Relaxed surfaces of NHf2B2 (R-3m)

Miller indices refer to the conventional cell with roughly a = 3.2 Å, c = 18.4 Å. A slab's termination, or an adsorbate's site, needn't be the most stable one. Unless it was free, the lattice is the bulk crystal's, which may come from another functional.

A (01-15) slab (12 B, 12 Hf and 6 N atoms), relaxed in PBEsol:
30
Lattice="3.1296 0 0 1.5648 7.6382 0 0 0 26.5954" pbc="T T F"
B 3.13 2.613 7.605
N 3.13 6.087 7.761
Hf 1.566 4.513 7.852
Hf 3.13 0.055 7.992
B 1.565 1.973 8.063
B 1.565 0.947 9.689
Hf 3.13 2.805 9.993
N 1.565 4.45 9.995
Hf 3.13 6.093 10.106
B 3.13 0.33 10.361
B 1.565 6.956 11.88
Hf 1.565 1.189 12.142
N 3.129 2.833 12.203
Hf 1.565 4.471 12.273
B 3.13 6.355 12.556
B 3.13 5.34 14.04
Hf 1.565 7.223 14.322
N 1.565 1.223 14.393
Hf 3.129 2.868 14.453
B 1.565 4.739 14.716
B 1.564 3.726 16.234
Hf 3.129 5.601 16.489
Hf 1.565 1.251 16.602
N 1.564 7.245 16.6
B 3.129 3.109 16.906
B 3.129 2.083 18.532
Hf 1.565 4.002 18.604
Hf 1.564 7.182 18.744
N 3.13 5.607 18.834
B 1.564 1.443 18.99

A (01-18) slab (24 B, 24 Hf and 12 N atoms), relaxed in PBEsol:
60
Lattice="6.2592 0 0 0 9.496 0 0 0 25.5478" pbc="T T F"
N 0 0.425 7.601
Hf 1.523 1.683 8.03
Hf 4.736 1.683 8.03
B 1.562 4.164 8.286
B 4.697 4.164 8.286
B 0 3.448 8.637
B 3.13 3.451 8.633
Hf 0 5.929 8.938
Hf 3.13 5.934 8.937
N 1.572 7.435 9.215
N 4.687 7.435 9.215
Hf 0 8.984 9.551
Hf 3.13 8.976 9.707
B 3.13 2.048 9.882
B 0 2.08 9.936
B 1.556 1.288 10.383
B 4.703 1.288 10.383
Hf 1.572 3.793 10.646
Hf 4.687 3.793 10.646
N 0 5.396 11.006
N 3.13 5.39 11.005
Hf 1.562 6.955 11.487
Hf 4.697 6.955 11.487
B 1.56 9.449 11.605
B 4.699 9.449 11.605
B 0 8.71 12.124
B 3.13 8.714 12.137
Hf 3.13 1.701 12.333
Hf 0 1.709 12.364
N 1.566 3.307 12.774
N 4.693 3.307 12.774
Hf 0 4.906 13.184
Hf 3.13 4.913 13.215
B 0 7.4 13.423
B 3.13 7.396 13.411
B 1.56 6.662 13.943
B 4.699 6.662 13.943
Hf 1.562 9.156 14.06
Hf 4.697 9.156 14.06
N 0 1.219 14.542
N 3.13 1.225 14.543
Hf 1.572 2.821 14.902
Hf 4.687 2.821 14.902
B 1.556 5.327 15.165
B 4.703 5.327 15.165
B 0 4.535 15.612
B 3.13 4.567 15.666
Hf 3.13 7.134 15.84
Hf 0 7.127 15.996
N 1.572 8.676 16.332
N 4.687 8.676 16.332
Hf 0 0.686 16.61
Hf 3.13 0.681 16.611
B 0 3.167 16.911
B 3.13 3.164 16.915
B 1.562 2.451 17.262
B 4.697 2.451 17.262
Hf 1.523 4.932 17.518
Hf 4.736 4.932 17.518
N 0 6.19 17.947
